Relaxed point defects in Rb2BaCl6 (P-1)

Each is one defect in a periodic cell, named by the atoms that it adds and removes. Nearby atoms may have rearranged, and its site needn't be the most stable one. Unless it was free, the lattice is the bulk crystal's, which may come from another functional.

One Cl vacancy (Ba7Cl41Rb14, net moment 1 μB), relaxed in r2SCAN+rVV10:
62
Lattice="-1.5297 10.3435 8.1672 -10.0874 -2.7223 -8.3671 -20.3307 -7.1907 -0.3631" pbc="T T T"
Rb -21.292 -6.26 -6.205
Rb -25.906 -6.214 -6.235
Cl -23.519 -3.985 -5.942
Cl -18.914 -4.04 -5.875
Cl -14.404 -4.086 -5.785
Cl -20.438 -1.968 -4.866
Cl -15.887 -1.999 -4.73
Cl -11.289 -2.046 -4.667
Cl -23.651 -7.756 -4.104
Cl -17.048 -0.378 -3.985
Cl -12.458 -0.446 -3.884
Cl -25.185 -5.688 -3.091
Cl -20.643 -5.703 -3.037
Cl -9.242 1.385 -2.855
Cl -13.997 1.616 -2.88
Rb -27.397 -3.391 -2.833
Rb -22.853 -3.42 -2.753
Rb -18.258 -3.506 -2.702
Rb -13.683 -3.584 -2.599
Rb -11.522 3.741 -2.587
Cl -29.602 -1.625 -1.047
Cl -20.535 -1.732 -0.924
Cl -25.126 -1.639 -0.941
Cl -6.858 -1.873 -0.772
Cl -15.953 -1.822 -0.831
Cl -13.868 5.599 -0.808
Cl -11.387 -1.857 -0.745
Ba -18.267 0.247 -0.37
Ba -22.84 0.329 -0.383
Ba -27.443 0.448 -0.355
Ba -13.718 0.177 -0.219
Ba -4.571 0.043 -0.097
Ba -9.153 0.169 -0.14
Cl -25.138 2.394 0.143
Cl -18.169 -5.125 0.2
Cl -20.565 2.309 0.187
Cl -16.031 2.246 0.274
Cl -11.479 2.196 0.36
Cl -2.302 2.019 0.507
Cl -6.86 2.125 0.483
Rb -20.322 -3.422 2.036
Rb -18.27 3.991 2.062
Rb -13.722 3.955 2.137
Rb -9.191 3.859 2.217
Cl -22.56 -1.144 2.254
Cl -17.992 -1.124 2.318
Rb -4.472 3.705 2.293
Cl -11.369 6.208 2.417
Cl -6.665 5.952 2.56
Cl -8.023 8.064 3.204
Cl -24.035 0.964 3.305
Cl -14.918 0.837 3.438
Cl -19.501 0.921 3.394
Cl -16.075 2.445 4.212
Cl -20.673 2.53 4.16
Cl -11.513 2.371 4.266
Cl -17.58 4.501 5.293
Cl -12.976 4.475 5.314
Cl -8.455 4.448 5.364
Rb -10.627 6.769 5.584
Rb -6.09 6.684 5.727
Ba -21.858 3.13 7.729
